Relaxed structures from a DFT study of Sb on Si's site next to interstitial H in Si (Fd-3m)

They can include metastable forms and reference structures, such as a clean host or a free molecule. Learned potentials proposed many of the starting structures, and made any amorphous part.

A periodic cell (HSbSi255), relaxed in DD-r2SCAN (8.5% exact exchange):
257
Lattice="-10.8755 10.8755 10.8755 10.8755 -10.8755 10.8755 10.8755 10.8755 -10.8755" pbc="T T T"
Si 9.515 9.516 -9.516
Si 10.873 8.159 -8.154
Si 8.157 10.875 -8.156
Si 9.515 6.799 -6.795
Si 6.799 9.515 -6.799
Si 9.515 12.226 -6.788
Si 10.874 5.438 -5.437
Si 8.156 8.157 -5.436
Si 13.592 8.155 -5.439
Si 5.444 10.877 -5.439
Si 10.875 10.871 -5.433
Si 9.515 4.079 -4.079
Si 6.796 6.798 -4.079
Si 12.234 6.796 -4.079
Si 4.084 9.519 -4.081
Si 9.515 9.515 -4.076
Si 6.799 12.237 -4.076
Si 4.095 14.972 -4.075
Si 10.873 2.719 -2.72
Si 16.31 2.717 -2.719
Si 2.723 5.43 -2.717
Si 8.156 5.44 -2.72
Si 13.591 5.436 -2.719
Si 5.437 8.156 -2.718
Si 10.876 8.159 -2.721
Si 2.745 10.879 -2.699
Si 8.156 10.875 -2.719
Si 5.443 13.598 -2.717
Si 2.722 16.32 -2.717
Si 9.513 1.361 -1.363
Si 1.358 4.074 -1.353
Si 6.795 4.081 -1.363
Si 12.232 4.079 -1.361
Si 17.674 4.075 -1.361
Si 4.076 6.797 -1.359
Si 9.514 6.803 -1.365
Si 14.949 6.799 -1.361
Si 6.796 9.517 -1.36
Si 9.515 12.233 -1.36
Si 1.373 9.524 -1.348
Si 4.095 12.242 -1.345
Si 1.365 14.972 -1.345
Si -0.001 0 0.001
Si 2.719 2.715 -0.001
Si 8.154 2.723 -0.006
Si 13.597 2.723 -0.005
Si 19.031 2.717 0.003
Si -0.002 5.405 0.034
Si 5.436 5.438 0
Si 10.874 5.448 -0.01
Si 2.723 8.155 0.008
Si 8.156 8.158 -0.002
Si 13.591 8.157 0.003
Si -0.004 10.873 0.006
Si 5.444 10.872 0.009
Si 2.719 13.596 0.004
Si 8.155 13.59 -0.002
Si -0.005 16.321 0.009
Si 2.714 19.032 -0.002
Si 6.782 1.366 1.342
Si 12.236 1.362 1.349
Si 9.512 4.096 1.342
Si 1.358 1.358 1.361
Si 17.674 1.357 1.359
Si -1.361 4.056 1.382
Si 4.074 4.079 1.359
Si 14.956 4.082 1.356
Si 1.358 6.792 1.364
Si 6.795 6.801 1.357
Si 12.232 6.8 1.359
Si -1.365 9.512 1.365
Si 4.08 9.514 1.366
Si 9.515 9.517 1.359
Si 1.358 12.235 1.361
Si 6.8 12.233 1.363
Si -1.363 14.957 1.366
Si 4.078 14.955 1.363
Si 1.356 17.677 1.363
Si 2.717 -0.001 2.72
Si 8.136 0.004 2.692
Si 13.623 0.011 2.689
Si 0 2.705 2.733
Si 5.432 2.72 2.718
Si 10.885 2.749 2.689
Si 16.317 2.723 2.715
Si -2.72 5.436 2.721
Si 2.719 5.439 2.723
Si 8.154 5.444 2.715
Si 13.597 5.443 2.715
Si 0 8.155 2.72
Si 5.439 8.157 2.723
Si 10.873 8.158 2.719
Si -2.722 10.877 2.72
Si 2.717 10.875 2.72
Si 8.158 10.875 2.722
Si -0.002 13.594 2.72
Si 5.437 13.591 2.718
Si -2.72 16.315 2.723
Si 2.714 16.314 2.718
Si 12.318 -1.422 3.994
Si 9.452 1.444 3.994
Si 1.358 -1.36 4.08
Si 6.785 -1.351 4.064
Si 4.076 1.359 4.079
Si 14.964 1.362 4.077
Si -4.077 4.08 4.081
Si 1.358 4.077 4.08
Si 6.781 4.096 4.072
Si 12.236 4.09 4.076
Si -1.36 6.796 4.079
Si 4.074 6.801 4.081
Si 9.513 6.801 4.077
Si -4.08 9.517 4.079
Si 1.357 9.516 4.079
Si 6.797 9.517 4.08
Si 12.225 9.517 4.087
Si -1.361 12.234 4.079
Si 4.076 12.233 4.078
Si -4.076 14.951 4.081
Si 1.356 14.953 4.078
Si 6.79 14.95 4.079
Si 4.073 17.667 4.079
Si 8.089 -2.785 5.379
Si 13.621 -2.738 5.434
Si 5.431 -0.002 5.44
Si -2.718 2.719 5.439
Si 2.717 2.719 5.439
Si 8.136 2.746 5.434
Si 13.623 2.749 5.427
Si -5.429 5.448 5.438
Si -0.001 5.438 5.438
Si 5.428 5.445 5.441
Si 10.875 5.445 5.437
Si -2.718 8.159 5.436
Si 2.715 8.159 5.439
Si 8.155 8.158 5.439
Si -5.439 10.876 5.438
Si -0.006 10.871 5.437
Si 5.436 10.876 5.438
Si 10.869 10.877 5.443
Si -2.717 13.592 5.439
Si 2.704 13.581 5.437
Si 8.154 13.594 5.437
Si -5.431 16.305 5.441
Si 5.403 16.28 5.438
Sb 10.768 -0.106 5.544
Si 9.511 -6.802 6.802
Si 6.757 -4.117 6.785
Si 12.249 -4.089 6.789
Si 4.072 -1.363 6.802
Si 1.358 1.358 6.798
Si 6.785 1.375 6.789
Si -1.36 4.079 6.798
Si 4.071 4.082 6.799
Si 9.518 4.085 6.795
Si -4.073 6.803 6.798
Si 1.356 6.799 6.797
Si 6.796 6.798 6.797
Si 12.235 6.801 6.799
Si -6.798 9.517 6.798
Si -1.362 9.515 6.797
Si 4.077 9.516 6.797
Si 9.513 9.517 6.799
Si -4.078 12.233 6.797
Si 1.349 12.226 6.797
Si 6.795 12.235 6.797
Si -6.795 14.948 6.799
Si 4.055 14.932 6.798
Si 12.318 1.444 6.86
Si 9.106 -1.768 7.207
H 8.209 -2.665 8.104
Si 10.876 -8.157 8.159
Si 8.156 -5.44 8.157
Si 10.933 -2.785 8.223
Si 5.434 -2.719 8.157
Si 2.717 0.002 8.159
Si 8.089 0.059 8.223
Si -0.002 2.717 8.154
Si 5.428 2.724 8.159
Si 10.878 2.747 8.176
Si -2.718 5.44 8.156
Si 2.714 5.44 8.157
Si 8.154 5.439 8.158
Si -5.437 8.158 8.156
Si -0.002 8.157 8.156
Si 5.438 8.157 8.155
Si 10.873 8.158 8.157
Si -2.72 10.875 8.156
Si 2.717 10.875 8.155
Si 8.157 10.877 8.155
Si -5.437 13.59 8.157
Si 9.515 -9.516 9.517
Si 1.358 -1.359 9.517
Si 4.073 1.359 9.522
Si 9.523 1.375 9.527
Si -4.076 4.081 9.518
Si 1.356 4.075 9.512
Si 6.796 4.078 9.516
Si -6.796 6.801 9.518
Si -1.36 6.798 9.516
Si 4.08 6.796 9.512
Si 9.515 6.798 9.516
Si -4.079 9.517 9.516
Si 1.36 9.515 9.513
Si 6.802 9.516 9.51
Si 12.232 9.517 9.515
Si -6.802 12.233 9.512
Si 4.078 12.233 9.514
Si 9.528 -4.117 9.555
Si 6.757 -1.346 9.555
Si 5.44 -5.434 10.872
Si 8.155 -2.719 10.878
Si -0.001 0 10.876
Si 5.403 0 10.909
Si 2.714 2.72 10.875
Si 8.153 2.724 10.884
Si -5.439 5.438 10.876
Si -0.005 5.429 10.868
Si 5.437 5.437 10.876
Si -2.721 8.156 10.875
Si 2.722 8.155 10.869
Si 8.157 8.157 10.874
Si -5.448 10.872 10.868
Si 0 10.877 10.868
Si 5.447 10.876 10.865
Si 6.798 -4.076 12.239
Si 1.356 1.36 12.237
Si 6.79 1.359 12.239
Si -1.363 4.072 12.232
Si 4.078 4.076 12.234
Si -4.08 6.797 12.236
Si 1.365 6.783 12.217
Si 6.8 6.796 12.232
Si -6.804 9.514 12.232
Si -1.358 9.519 12.228
Si 4.095 9.513 12.218
Si 4.055 -1.36 12.257
Si 5.434 -2.718 13.597
Si 2.704 0.001 13.609
Si -0.002 2.718 13.595
Si 5.437 2.72 13.598
Si -2.722 5.43 13.59
Si 2.719 5.434 13.593
Si 0.002 8.137 13.567
Si -5.447 8.155 13.589
Si 5.443 8.155 13.591
Si -1.352 6.786 14.939
Si 4.095 6.783 14.947
Si 4.078 -4.076 14.956
Si -1.361 1.359 14.956
Si 4.076 1.36 14.956
Si 1.358 4.077 14.955
Si 2.717 -2.717 16.314
Si 2.717 2.718 16.315
Si -0.003 5.432 16.316
Si 1.357 1.359 17.673
Si 2.715 -0.001 19.03

A periodic cell (HSbSi255, charge +2), relaxed in r2SCAN:
257
Lattice="-10.8885 10.8885 10.8885 10.8885 -10.8885 10.8885 10.8885 10.8885 -10.8885" pbc="T T T"
Si 9.526 9.526 -9.527
Si 9.527 6.807 -6.807
Si 9.527 12.247 -6.81
Si 6.808 14.96 -6.807
Si 8.158 8.164 -5.454
Si 13.607 8.163 -5.453
Si 10.886 10.885 -5.452
Si 5.442 5.449 -5.444
Si 16.33 5.444 -5.446
Si 8.167 13.603 -5.447
Si 5.456 16.301 -5.417
Si 4.088 4.102 -4.065
Si 9.529 4.085 -4.083
Si 6.804 6.808 -4.083
Si 12.249 6.802 -4.093
Si 4.082 9.528 -4.083
Si 9.514 9.529 -4.1
Si 6.792 12.25 -4.095
Si 4.078 14.954 -4.069
Si 5.443 2.724 -2.715
Si 8.161 5.441 -2.726
Si 13.602 5.421 -2.745
Si 2.719 5.454 -2.711
Si 5.44 8.165 -2.723
Si 10.864 8.155 -2.748
Si 2.722 10.888 -2.723
Si 8.142 10.881 -2.745
Si 5.441 13.6 -2.716
Si 2.726 16.319 -2.707
Si 4.085 1.364 -1.353
Si 9.533 1.362 -1.353
Si 20.414 1.359 -1.357
Si 1.363 4.085 -1.357
Si 6.805 4.085 -1.357
Si 12.248 4.073 -1.365
Si 17.697 4.077 -1.366
Si 4.084 6.81 -1.356
Si 9.52 6.802 -1.363
Si 14.985 6.768 -1.399
Si 1.364 9.526 -1.363
Si 6.798 9.527 -1.363
Si 12.22 9.541 -1.412
Si 4.079 12.245 -1.358
Si 9.483 12.271 -1.404
Si 1.36 14.965 -1.353
Si 6.794 14.977 -1.365
Si 4.08 17.692 -1.354
Si 1.358 20.414 -1.353
Si 13.48 8.041 -0.12
Si 10.815 10.867 -0.061
Si -0.002 0 0.003
Si 5.443 -0.001 0.004
Si 10.891 -0.001 0.003
Si 16.33 0 0.001
Si 2.722 2.723 0.004
Si 8.159 2.714 0
Si 13.608 2.714 -0.004
Si 19.054 2.719 0.002
Si 0.003 5.444 0.002
Si 5.442 5.444 0
Si 10.863 5.416 -0.011
Si 16.331 5.428 0.001
Si 2.722 8.168 0.001
Si 8.157 8.161 -0.005
Si 0.007 10.891 -0.004
Si 5.439 10.885 0
Si 2.723 13.607 0.003
Si 8.147 13.616 -0.003
Si 0.007 16.34 0
Si 5.44 16.333 0.004
Si 4.082 -1.36 1.361
Si 9.527 -1.359 1.362
Si 14.971 -1.359 1.362
Si 1.366 1.355 1.36
Si 6.802 1.358 1.363
Si 12.249 1.358 1.362
Si 17.694 1.357 1.36
Si -1.341 4.063 1.357
Si 4.084 4.084 1.361
Si 9.514 4.068 1.365
Si 14.973 4.067 1.359
Si 1.365 6.804 1.36
Si 6.801 6.804 1.362
Si 12.214 6.755 1.374
Si -1.345 9.526 1.359
Si 4.081 9.527 1.362
Si 9.503 9.529 1.367
Si 1.363 12.249 1.362
Si 6.793 12.252 1.359
Si -1.347 14.985 1.365
Si 4.08 14.971 1.362
Si 1.364 17.697 1.363
Si 5.439 -2.717 2.723
Si 10.886 -2.717 2.724
Si 16.332 -2.719 2.719
Si 2.724 -0.002 2.721
Si 8.166 0.001 2.721
Si 13.61 -0.001 2.72
Si 19.054 -0.002 2.72
Si 0.011 2.71 2.723
Si 5.444 2.723 2.72
Si 10.887 2.717 2.72
Si 16.334 2.713 2.723
Si -2.687 5.409 2.731
Si 2.724 5.444 2.72
Si 8.161 5.441 2.719
Si 13.614 5.422 2.722
Si 0.008 8.164 2.723
Si 5.441 8.167 2.719
Si 10.869 8.154 2.707
Si -2.7 10.885 2.722
Si 2.723 10.888 2.72
Si 8.146 10.891 2.723
Si 0.004 13.612 2.72
Si 5.439 13.612 2.724
Si -2.72 16.337 2.719
Si 2.721 16.332 2.721
Si -0.001 19.055 2.72
Si 9.527 -4.079 4.083
Si 14.974 -4.074 4.086
Si 1.36 -1.362 4.078
Si 6.807 -1.362 4.079
Si 12.252 -1.36 4.081
Si 17.69 -1.36 4.079
Si 4.084 1.361 4.078
Si 9.527 1.359 4.082
Si 14.967 1.358 4.081
Si 1.363 4.083 4.078
Si 6.803 4.083 4.082
Si 12.244 4.075 4.088
Si -1.35 6.802 4.082
Si 4.081 6.809 4.079
Si 9.517 6.799 4.089
Si 14.963 6.754 4.123
Si -4.033 9.535 4.123
Si 1.364 9.531 4.081
Si 6.796 9.525 4.086
Si 4.082 12.246 4.081
Si 9.508 12.241 4.086
Si -1.353 12.254 4.088
Si -4.077 14.982 4.089
Si 1.363 14.971 4.082
Si 6.801 14.972 4.083
Si 12.173 9.445 4.187
Si 8.166 -2.72 5.443
Si 13.609 -2.719 5.446
Si 5.448 0.003 5.435
Si 10.894 0.002 5.438
Si 16.325 -0.003 5.438
Si 2.725 2.724 5.436
Si 8.169 2.725 5.439
Si 13.611 2.717 5.445
Si 0.007 5.443 5.442
Si 10.887 5.441 5.444
Si 5.447 5.452 5.435
Si 2.725 8.173 5.438
Si 8.161 8.169 5.445
Si 0.005 10.888 5.445
Si 5.44 10.89 5.446
Si -2.719 13.611 5.444
Si 2.72 13.605 5.438
Si -0.003 16.33 5.439
Si 10.884 -5.438 5.45
Si 13.627 8.13 5.496
Si -2.691 8.154 5.472
Si -5.409 10.871 5.496
Si 10.86 10.905 5.483
Si 9.528 -6.806 6.807
Si 6.809 -4.087 6.8
Si 12.252 -4.081 6.806
Si 4.085 -1.364 6.786
Si 9.54 -1.364 6.793
Si 1.355 1.367 6.79
Si 6.808 1.362 6.795
Si 12.25 1.358 6.805
Si -1.368 4.089 6.794
Si 4.081 4.096 6.788
Si 9.525 4.081 6.806
Si -4.081 6.803 6.813
Si 1.36 6.818 6.794
Si 6.803 6.806 6.805
Si 12.24 6.78 6.832
Si -6.802 9.524 6.834
Si -1.344 9.532 6.819
Si 4.082 9.528 6.805
Si 9.508 9.522 6.824
Si 1.363 12.249 6.805
Si 6.803 12.247 6.806
Si -4.058 12.259 6.832
Si 4.086 14.959 6.793
Si 2.722 0 8.137
Si 8.189 0.009 8.144
Si -0.006 2.728 8.148
Si 5.456 2.746 8.14
Si 2.73 5.468 8.144
Si 10.883 -8.161 8.177
Si 8.165 -5.444 8.167
Si 5.441 -2.72 8.151
Si 10.891 -2.721 8.165
Si 10.893 2.724 8.163
Si -2.72 5.442 8.17
Si 8.169 5.449 8.163
Si -5.437 8.159 8.182
Si 0.01 8.169 8.173
Si 5.445 8.17 8.165
Si 10.886 8.167 8.174
Si -8.167 10.889 8.183
Si -2.709 10.884 8.182
Si 2.723 10.888 8.166
Si 8.156 10.891 8.177
Si -0.003 13.605 8.163
Si 5.442 13.608 8.165
Si 9.533 -4.087 9.523
Si 6.842 -1.375 9.489
Si 4.069 1.391 9.476
Si 9.537 1.362 9.524
Si 1.339 4.127 9.485
Si 6.808 4.09 9.525
Si -1.367 6.816 9.524
Si 4.083 6.812 9.526
Si 9.526 6.805 9.531
Si -4.082 9.53 9.535
Si 1.366 9.531 9.531
Si 6.8 9.526 9.533
Si 4.084 12.246 9.526
Si 5.569 0.13 10.768
Si 2.743 2.796 10.827
Si 8.182 -2.721 10.89
Si 8.194 2.747 10.878
Si -0.006 5.463 10.886
Si 5.449 5.453 10.883
Si -8.166 8.168 10.892
Si -2.723 8.17 10.893
Si 2.725 8.171 10.889
Si 8.166 8.168 10.889
Si 1.106 1.616 12.004
Si 6.863 -4.141 12.233
Sb 4.146 -1.424 12.23
Si -1.401 4.123 12.233
Si -4.095 6.816 12.247
Si 1.358 6.817 12.247
Si 6.855 1.396 12.262
Si 4.081 4.107 12.256
Si 6.806 6.809 12.251
H 2.052 0.67 12.885
Si 5.456 2.741 13.596
Si -0.067 2.789 13.643
Si -2.745 5.466 13.617
Si 2.719 5.464 13.612
Si 5.6 -2.878 13.745
Si 2.845 -0.123 13.985
Si 1.369 4.102 14.974
Si -6.805 6.803 14.968
Si 4.165 1.437 15.076
Si -2.728 2.726 16.339
Si 2.705 2.75 16.371
Si 1.36 1.362 17.716

A periodic cell (HSbSi255), relaxed in r2SCAN:
257
Lattice="-10.8885 10.8885 10.8885 10.8885 -10.8885 10.8885 10.8885 10.8885 -10.8885" pbc="T T T"
Si 9.527 9.527 -9.528
Si 10.886 8.169 -8.163
Si 8.167 10.888 -8.166
Si 9.527 6.807 -6.803
Si 6.808 9.526 -6.807
Si 9.527 12.241 -6.796
Si 10.887 5.444 -5.444
Si 8.166 8.167 -5.443
Si 13.609 8.165 -5.445
Si 5.451 10.89 -5.445
Si 10.888 10.884 -5.439
Si 9.526 4.084 -4.084
Si 6.804 6.806 -4.083
Si 12.248 6.804 -4.083
Si 4.089 9.53 -4.086
Si 9.527 9.526 -4.081
Si 6.808 12.251 -4.081
Si 4.1 14.99 -4.08
Si 10.886 2.722 -2.724
Si 16.329 2.72 -2.722
Si 2.726 5.436 -2.72
Si 8.166 5.446 -2.724
Si 13.607 5.442 -2.722
Si 5.444 8.165 -2.721
Si 10.889 8.168 -2.724
Si 2.749 10.892 -2.702
Si 8.166 10.888 -2.722
Si 5.449 13.615 -2.72
Si 2.725 16.339 -2.72
Si 9.524 1.363 -1.364
Si 1.359 4.079 -1.355
Si 6.803 4.086 -1.365
Si 12.246 4.084 -1.363
Si 17.695 4.08 -1.363
Si 4.081 6.805 -1.361
Si 9.526 6.812 -1.367
Si 14.967 6.808 -1.363
Si 6.804 9.528 -1.361
Si 9.527 12.248 -1.362
Si 1.375 9.536 -1.35
Si 4.1 12.256 -1.346
Si 1.366 14.99 -1.346
Si -0.001 0 0.001
Si 2.722 2.719 -0.001
Si 8.164 2.726 -0.006
Si 13.613 2.726 -0.004
Si 19.054 2.72 0.003
Si -0.002 5.411 0.033
Si 5.443 5.445 0
Si 10.887 5.455 -0.01
Si 2.726 8.164 0.008
Si 8.166 8.168 -0.002
Si 13.607 8.167 0.003
Si -0.004 10.886 0.006
Si 5.451 10.885 0.009
Si 2.722 13.612 0.004
Si 8.165 13.607 -0.002
Si -0.005 16.341 0.009
Si 2.717 19.055 -0.002
Si 6.789 1.368 1.343
Si 9.523 4.101 1.343
Si 1.36 1.36 1.363
Si 12.25 1.363 1.35
Si 17.695 1.359 1.36
Si -1.363 4.061 1.384
Si 4.079 4.084 1.36
Si 14.974 4.087 1.358
Si 1.359 6.8 1.365
Si 6.803 6.809 1.359
Si 12.246 6.808 1.36
Si -1.366 9.523 1.367
Si 4.085 9.526 1.367
Si 9.526 9.528 1.361
Si 1.359 12.249 1.363
Si 6.808 12.247 1.365
Si -1.364 14.975 1.367
Si 4.083 14.973 1.364
Si 1.357 17.698 1.365
Si 2.72 -0.001 2.723
Si 8.145 0.004 2.694
Si 13.639 0.011 2.692
Si 0 2.708 2.736
Si 5.439 2.724 2.721
Si 16.336 2.726 2.719
Si 10.898 2.752 2.692
Si -2.723 5.442 2.724
Si 2.722 5.445 2.726
Si 13.613 5.449 2.719
Si 8.164 5.451 2.718
Si 0 8.165 2.723
Si 5.445 8.167 2.727
Si 10.886 8.168 2.723
Si -2.725 10.89 2.723
Si 2.72 10.887 2.723
Si 8.168 10.888 2.725
Si -0.002 13.61 2.723
Si 5.444 13.607 2.721
Si -2.723 16.335 2.727
Si 2.717 16.334 2.721
Si 12.334 -1.426 3.998
Si 9.461 1.447 3.997
Si 1.36 -1.361 4.085
Si 6.793 -1.353 4.068
Si 4.081 1.361 4.084
Si 14.981 1.363 4.082
Si -4.082 4.084 4.086
Si 1.36 4.082 4.085
Si 6.789 4.102 4.077
Si 12.25 4.094 4.081
Si -1.362 6.804 4.083
Si 4.079 6.81 4.086
Si 9.524 6.809 4.082
Si -4.085 9.528 4.083
Si 1.358 9.527 4.084
Si 6.805 9.528 4.085
Si 12.239 9.528 4.092
Si -1.363 12.248 4.084
Si 4.08 12.248 4.083
Si -4.08 14.968 4.086
Si 1.358 14.97 4.083
Si 6.798 14.968 4.084
Si 4.078 17.688 4.084
Si 8.098 -2.789 5.385
Si 13.637 -2.742 5.441
Si 5.437 -0.002 5.447
Si -2.722 2.722 5.445
Si 2.72 2.722 5.446
Si 8.145 2.75 5.441
Si 13.639 2.752 5.434
Si -0.001 5.444 5.445
Si -5.435 5.455 5.445
Si 5.434 5.452 5.448
Si 10.888 5.452 5.443
Si -2.721 8.168 5.443
Si 2.718 8.169 5.445
Si 8.165 8.167 5.446
Si -5.446 10.889 5.445
Si -0.006 10.884 5.444
Si 5.443 10.889 5.445
Si 10.882 10.89 5.449
Si -2.721 13.608 5.445
Si 2.707 13.597 5.444
Si 8.163 13.61 5.443
Si -5.438 16.324 5.448
Si 5.41 16.3 5.445
Sb 10.78 -0.107 5.552
Si 9.522 -6.81 6.81
Si 6.765 -4.122 6.793
Si 12.264 -4.094 6.798
Si 4.077 -1.365 6.81
Si 1.36 1.36 6.806
Si 6.793 1.377 6.798
Si -1.362 4.084 6.806
Si 4.076 4.086 6.807
Si 9.529 4.09 6.803
Si -4.078 6.812 6.806
Si 1.358 6.807 6.805
Si 6.804 6.806 6.805
Si 12.25 6.809 6.807
Si -6.806 9.528 6.806
Si -1.364 9.526 6.805
Si 4.082 9.527 6.805
Si 9.525 9.528 6.807
Si -4.083 12.248 6.805
Si 1.351 12.241 6.805
Si 6.803 12.25 6.805
Si 4.06 14.95 6.806
Si -6.803 14.966 6.807
Si 12.334 1.447 6.87
Si 9.121 -1.766 7.211
H 8.221 -2.666 8.11
Si 10.889 -8.167 8.168
Si 8.165 -5.447 8.167
Si 10.946 -2.789 8.233
Si 5.44 -2.722 8.167
Si 2.72 0.002 8.168
Si 8.098 0.059 8.233
Si -0.002 2.72 8.164
Si 5.435 2.728 8.169
Si 10.891 2.75 8.186
Si -2.722 5.446 8.166
Si 2.717 5.447 8.167
Si 8.164 5.445 8.168
Si -5.444 8.168 8.166
Si -0.002 8.167 8.166
Si 5.445 8.167 8.165
Si 10.886 8.167 8.167
Si -2.723 10.887 8.166
Si 2.721 10.888 8.165
Si 8.167 10.89 8.165
Si -5.443 13.607 8.167
Si 9.527 -9.527 9.529
Si 1.36 -1.36 9.529
Si 4.078 1.361 9.534
Si 9.534 1.377 9.539
Si -4.081 4.086 9.529
Si 1.357 4.08 9.524
Si 6.804 4.082 9.528
Si -6.804 6.809 9.529
Si -1.362 6.806 9.527
Si 4.085 6.804 9.524
Si 9.527 6.806 9.527
Si -4.084 9.528 9.527
Si 1.361 9.526 9.524
Si 6.81 9.527 9.521
Si 12.246 9.528 9.526
Si -6.81 12.247 9.524
Si 4.083 12.248 9.525
Si 9.539 -4.122 9.567
Si 6.765 -1.348 9.567
Si 5.447 -5.44 10.885
Si 8.165 -2.722 10.892
Si -0.001 0 10.889
Si 5.41 0 10.922
Si 2.717 2.723 10.888
Si 8.163 2.728 10.897
Si -5.445 5.444 10.889
Si -0.005 5.436 10.881
Si 5.443 5.444 10.889
Si -2.724 8.165 10.888
Si 2.725 8.165 10.882
Si 8.167 8.167 10.887
Si -5.454 10.885 10.881
Si 0 10.89 10.881
Si 5.453 10.888 10.878
Si -1.364 4.077 12.247
Si 4.083 4.08 12.249
Si 1.367 6.791 12.232
Si 6.808 6.804 12.247
Si -6.813 9.526 12.247
Si -1.36 9.53 12.243
Si 4.1 9.524 12.232
Si 6.806 -4.081 12.253
Si 4.06 -1.361 12.272
Si 1.358 1.361 12.251
Si 6.798 1.361 12.254
Si -4.085 6.805 12.251
Si 5.441 -2.721 13.613
Si 2.707 0.001 13.625
Si -0.002 2.722 13.611
Si 5.444 2.723 13.614
Si -2.725 5.436 13.606
Si 2.722 5.44 13.61
Si 0.002 8.147 13.583
Si -5.454 8.164 13.606
Si 5.449 8.165 13.607
Si 4.083 -4.081 14.974
Si -1.363 1.361 14.973
Si 4.08 1.361 14.974
Si 1.359 4.082 14.972
Si -1.354 6.794 14.956
Si 4.1 6.791 14.965
Si 2.721 -2.72 16.334
Si 2.72 2.721 16.334
Si -0.004 5.439 16.335
Si 1.358 1.361 17.695
Si 2.718 -0.001 19.052
